Relaxed structures: CdS0.8125Se0.1875/Hg0.4375Zn0.5625Se on Zn0.125Mg0.875Se(001)

Each layer is strained to the substrate's lattice, and an alloy is one quasirandom cell.

A superlattice of the two layers (Cd24Hg10S20Se28Zn14), relaxed in r2SCAN:
96
Lattice="8.341 0 0 0 8.341 0 0 0 35.2434" pbc="T T T"
Cd 8.323 4.184 0.709
Cd 8.322 8.325 0.719
Cd 4.18 4.198 0.813
Cd 4.18 8.307 0.82
S 2.052 0.011 2.209
S 2.052 4.157 2.202
S 6.284 4.173 2.24
S 6.282 8.336 2.247
Cd 2.028 6.253 3.648
Cd 2.086 2.086 3.7
Cd 6.253 2.086 3.707
Cd 6.311 6.253 3.694
S 0.002 2.085 5.16
S 4.166 2.086 5.178
S 0.012 6.255 5.184
Se 4.156 6.256 5.197
Cd 0.002 0.008 6.624
Cd 0.002 4.162 6.623
Cd 4.168 0.062 6.729
Cd 4.168 4.11 6.728
S 2.047 0.008 8.135
S 6.294 0.007 8.132
S 2.048 4.164 8.134
S 6.294 4.165 8.131
Cd 2.006 2.087 9.598
Cd 6.338 2.087 9.6
Cd 2.013 6.256 9.591
Cd 6.331 6.256 9.592
Se 4.17 2.088 11.088
Se 4.171 6.255 11.101
S 0.004 2.089 11.15
S 0.003 6.255 11.158
Cd 0.01 0.011 12.623
Cd 0.01 4.163 12.632
Cd 4.166 0.007 12.686
Cd 4.166 4.165 12.693
S 2.079 0.024 14.124
S 6.268 0.035 14.1
S 2.081 4.147 14.135
S 6.267 4.138 14.111
Cd 6.272 6.261 15.497
Cd 2.137 2.081 15.636
Cd 6.21 2.082 15.622
Cd 2.096 6.261 15.553
S 8.333 6.261 16.95
S 8.339 2.081 16.993
Se 4.209 6.269 17.145
S 4.179 2.073 17.196
Zn 4.189 4.12 18.409
Zn 4.193 0.049 18.465
Hg 8.292 4.188 18.451
Hg 8.29 8.326 18.461
Se 2.209 4.265 19.841
Se 6.107 4.158 19.945
Se 2.194 8.24 19.887
Se 6.13 0.016 19.997
Zn 6.199 2.11 21.32
Zn 2.155 6.232 21.29
Zn 6.193 6.235 21.294
Hg 2.134 2.097 21.378
Se 8.339 6.133 22.543
Se 8.193 2.198 22.734
Se 4.174 6.253 22.72
Se 4.319 2.082 22.885
Zn 4.198 4.214 24.126
Zn 8.297 4.226 24.108
Zn 4.2 8.29 24.123
Hg 8.276 8.268 24.139
Se 2.086 4.186 25.386
Se 2.207 0 25.511
Se 6.237 4.323 25.522
Se 6.096 8.216 25.66
Hg 6.197 2.148 27.049
Hg 2.206 2.141 27.083
Hg 2.2 6.222 27.12
Zn 6.188 6.228 27.081
Se 8.222 6.243 28.418
Se 0.016 2.09 28.573
Se 4.33 6.226 28.708
Se 4.197 2.1 28.849
Zn 4.209 4.203 30.147
Hg 8.258 4.22 30.136
Zn 4.21 8.297 30.101
Hg 8.259 8.285 30.114
Se 2.186 4.313 31.522
Se 2.193 8.183 31.495
Se 6.122 4.173 31.696
Se 6.117 8.326 31.669
Hg 2.143 2.068 32.938
Zn 6.21 2.071 33.009
Zn 2.125 6.254 33.004
Zn 6.214 6.256 33.036
Se 0.006 6.257 34.301
Se 8.235 2.08 34.371
Se 4.156 6.257 34.407
Se 4.286 2.079 34.505
